Relaxed crystal structures

Zr3Co8Ga (R3m), relaxed in r2SCAN:
{"group": "R3m", "cell": {"a": 4.856, "c": 23.798}, "sites": [["Zr", "3a", 0, 0, 0], ["Zr", "3a", 0, 0, 0.1276], ["Zr", "3a", 0, 0, 0.5108], ["Co", "3a", 0, 0, 0.3172], ["Co", "3a", 0, 0, 0.8169], ["Co", "9b", 0.1665, 0.8335, 0.3998], ["Co", "9b", 0.1657, 0.8343, 0.9002], ["Ga", "3a", 0, 0, 0.6334]]}

ScHf3Co8 (R3m), relaxed in r2SCAN:
{"group": "R3m", "cell": {"a": 4.868, "c": 23.853}, "sites": [["Hf", "3a", 0, 0, 0], ["Hf", "3a", 0, 0, 0.1256], ["Hf", "3a", 0, 0, 0.5024], ["Sc", "3a", 0, 0, 0.6267], ["Co", "3a", 0, 0, 0.3137], ["Co", "3a", 0, 0, 0.8137], ["Co", "9b", 0.1669, 0.8331, 0.8965], ["Co", "9b", 0.1663, 0.8337, 0.3975]]}

Zr3NbCo8 (R3m), relaxed in r2SCAN:
{"group": "R3m", "cell": {"a": 4.881, "c": 23.91}, "sites": [["Zr", "3a", 0, 0, 0], ["Zr", "3a", 0, 0, 0.1272], ["Zr", "3a", 0, 0, 0.5068], ["Nb", "3a", 0, 0, 0.6311], ["Co", "3a", 0, 0, 0.3152], ["Co", "3a", 0, 0, 0.8157], ["Co", "9b", 0.1666, 0.8334, 0.8992], ["Co", "9b", 0.1669, 0.8331, 0.3987]]}

Zr3TaCo8 (R3m), relaxed in r2SCAN:
{"group": "R3m", "cell": {"a": 4.877, "c": 23.876}, "sites": [["Zr", "3a", 0, 0, 0], ["Zr", "3a", 0, 0, 0.1266], ["Zr", "3a", 0, 0, 0.5046], ["Ta", "3a", 0, 0, 0.6292], ["Co", "3a", 0, 0, 0.3141], ["Co", "3a", 0, 0, 0.8144], ["Co", "9b", 0.1661, 0.8339, 0.8987], ["Co", "9b", 0.1673, 0.8327, 0.397]]}

Ti3TaCo8 (R3m), relaxed in r2SCAN:
{"group": "R3m", "cell": {"a": 4.734, "c": 23.212}, "sites": [["Ti", "3a", 0, 0, 0], ["Ti", "3a", 0, 0, 0.1239], ["Ti", "3a", 0, 0, 0.4968], ["Ta", "3a", 0, 0, 0.6223], ["Co", "3a", 0, 0, 0.3106], ["Co", "3a", 0, 0, 0.8106], ["Co", "9b", 0.1667, 0.8333, 0.8939], ["Co", "9b", 0.1665, 0.8335, 0.394]]}
